Relaxed surfaces of Y4CN (Imma)

Miller indices refer to the conventional cell with roughly a = 7.2 Å, b = 7.2 Å, c = 10.1 Å. A slab's termination, or an adsorbate's site, needn't be the most stable one. Unless it was free, the lattice is the bulk crystal's, which may come from another functional.

A (101) slab (8 C, 8 N and 32 Y atoms), relaxed in RPBE:
48
Lattice="7.2393 0 0 -0.064 12.5756 0 0 0 27.1" pbc="T T F"
N 0.052 2.132 8.19
Y 5.598 1.143 9.095
Y 1.681 1.153 9.164
Y 0.008 4.042 9.159
Y 1.886 7.413 9.187
Y 3.59 4.216 9.282
Y 5.314 7.425 9.258
Y 3.605 10.332 9.27
Y -0.05 10.448 9.269
N 1.826 3.175 10.607
C 5.379 3.176 10.581
C 3.592 6.281 10.573
C 1.759 9.431 10.575
N 5.41 9.435 10.619
C -0.06 12.524 10.579
Y 7.222 2.096 11.934
Y 3.599 2.26 12.032
Y 1.903 5.173 12.038
Y 5.285 5.185 12.048
Y 3.583 8.379 11.976
Y 7.194 8.516 12.044
Y 5.501 11.435 12.039
Y 1.646 11.451 12.048
N 3.585 4.184 13.539
N -0.045 10.485 13.561
Y 1.894 3.218 15.052
Y 5.278 3.233 15.061
Y 3.585 6.152 15.055
Y 7.196 6.289 15.124
Y 1.637 9.496 15.062
Y 5.494 9.484 15.052
Y -0.059 12.408 15.068
Y 3.557 12.573 15.166
C 3.599 2.145 16.521
C 1.781 5.237 16.525
N 5.369 5.234 16.481
C 7.187 8.388 16.527
N 1.714 11.494 16.493
C 5.4 11.492 16.519
Y 3.59 4.221 17.831
Y 7.174 4.336 17.83
Y 5.465 7.243 17.842
Y -0.051 10.452 17.818
Y 1.923 0.94 17.936
Y 1.653 7.256 17.913
Y 3.532 10.626 17.941
Y 5.245 0.95 18.005
N 3.488 12.537 18.91

A (101) slab with N added as an adsorbate (8 C, 9 N and 32 Y atoms), relaxed in RPBE with the first 33 atoms held:
49
Lattice="7.2393 0 0 -0.064 12.5756 0 0 0 27.1" pbc="T T F"
N 0.052 2.132 6.94
Y 5.598 1.143 7.845
Y 1.681 1.153 7.914
Y 0.008 4.042 7.909
Y 1.886 7.413 7.937
Y 3.59 4.216 8.032
Y 5.314 7.425 8.008
Y 3.605 10.332 8.02
Y -0.05 10.448 8.019
C 5.379 3.176 9.331
C 3.592 6.281 9.323
C 1.759 9.431 9.325
C -0.06 12.524 9.329
N 1.826 3.175 9.357
N 5.41 9.435 9.369
Y 7.222 2.096 10.684
Y 3.583 8.379 10.726
Y 3.599 2.26 10.782
Y 1.903 5.173 10.788
Y 5.285 5.185 10.798
Y 7.194 8.516 10.794
Y 5.501 11.435 10.789
Y 1.646 11.451 10.798
N 3.585 4.184 12.289
N -0.045 10.485 12.311
Y 1.894 3.218 13.802
Y 5.278 3.233 13.811
Y 3.585 6.152 13.805
Y 1.637 9.496 13.812
Y 5.494 9.484 13.802
Y -0.059 12.408 13.818
Y 7.196 6.289 13.874
Y 3.557 12.573 13.916
N 5.348 5.218 15.231
N 1.707 11.497 15.244
C 3.597 2.14 15.268
C 1.808 5.219 15.257
C 7.186 8.422 15.262
C 5.403 11.495 15.271
Y 3.59 4.199 16.542
Y -0.052 10.471 16.549
Y 1.923 0.938 16.688
Y 7.174 4.354 16.675
Y 5.507 7.224 16.673
Y 3.531 10.636 16.688
Y 5.243 0.945 16.76
Y 1.583 7.228 16.75
N 7.128 6.247 17.662
N 3.486 12.535 17.666

A (101) slab with N added as an adsorbate (8 C, 9 N and 32 Y atoms), relaxed in RPBE with the first 33 atoms held:
49
Lattice="7.2393 0 0 -0.064 12.5756 0 0 0 27.1" pbc="T T F"
N 0.052 2.132 6.94
Y 5.598 1.143 7.845
Y 1.681 1.153 7.914
Y 0.008 4.042 7.909
Y 1.886 7.413 7.937
Y 3.59 4.216 8.032
Y 5.314 7.425 8.008
Y 3.605 10.332 8.02
Y -0.05 10.448 8.019
C 5.379 3.176 9.331
C 3.592 6.281 9.323
C 1.759 9.431 9.325
C -0.06 12.524 9.329
N 1.826 3.175 9.357
N 5.41 9.435 9.369
Y 7.222 2.096 10.684
Y 3.583 8.379 10.726
Y 3.599 2.26 10.782
Y 1.903 5.173 10.788
Y 5.285 5.185 10.798
Y 7.194 8.516 10.794
Y 5.501 11.435 10.789
Y 1.646 11.451 10.798
N 3.585 4.184 12.289
N -0.045 10.485 12.311
Y 1.894 3.218 13.802
Y 5.278 3.233 13.811
Y 3.585 6.152 13.805
Y 1.637 9.496 13.812
Y 5.494 9.484 13.802
Y -0.059 12.408 13.818
Y 7.196 6.289 13.874
Y 3.557 12.573 13.916
N 1.711 11.478 15.235
C 3.601 2.135 15.281
C 1.775 5.239 15.314
N 5.375 5.247 15.264
N 3.571 8.3 15.297
C 7.19 8.407 15.291
C 5.42 11.484 15.27
Y 1.828 7.371 16.502
Y 5.312 7.359 16.455
Y 3.588 4.198 16.586
Y 7.164 4.335 16.557
Y -0.043 10.464 16.57
Y 3.545 10.562 16.599
Y 1.933 0.905 16.702
Y 5.243 0.918 16.773
N 3.493 12.495 17.637

A (110) slab (4 C, 4 N and 16 Y atoms), relaxed in RPBE:
24
Lattice="7.2393 0 0 0.016 7.2393 0 0 0 23.164" pbc="T T F"
Y 3.798 3.596 7.699
Y 7.049 3.594 7.745
N 5.407 1.87 7.916
C 5.415 5.351 7.879
Y 3.773 7.235 7.917
Y 7.098 7.227 7.874
N 3.618 0.001 10.289
Y 5.427 1.688 10.281
Y 5.441 5.528 10.277
C 7.255 7.238 10.297
Y 1.82 1.7 10.354
Y 1.835 5.557 10.361
Y 0.122 0.005 12.81
Y 3.52 7.238 12.803
C 1.827 1.823 12.867
Y 0.142 3.638 12.883
Y 3.541 3.633 12.887
N 1.833 5.444 12.875
N 7.199 3.658 15.248
Y 1.838 5.304 15.247
Y 1.838 1.979 15.29
C 3.719 3.658 15.285
Y 5.472 2.02 15.419
Y 5.476 5.271 15.465

A (110) slab with N added as an adsorbate (4 C, 5 N and 16 Y atoms), relaxed in RPBE with the first 12 atoms held:
25
Lattice="7.2393 0 0 0.016 7.2393 0 0 0 23.164" pbc="T T F"
Y 3.798 3.596 6.449
Y 7.049 3.594 6.495
C 5.415 5.351 6.629
Y 7.098 7.227 6.624
N 5.407 1.87 6.666
Y 3.773 7.235 6.667
N 3.618 0.001 9.039
Y 5.427 1.688 9.031
Y 5.441 5.528 9.027
C 7.255 7.238 9.047
Y 1.82 1.7 9.104
Y 1.835 5.557 9.111
Y 0.117 0.008 11.519
C 1.814 1.819 11.614
Y 3.511 3.629 11.631
N 1.802 5.437 11.627
Y 3.53 7.238 11.643
Y 0.127 3.642 11.739
C 3.641 3.656 14.023
N 7.036 3.709 13.985
Y 1.896 5.388 14.032
N 3.528 7.179 13.995
Y 1.989 1.808 14.063
Y 5.436 2.049 14.19
Y 5.302 5.43 14.195
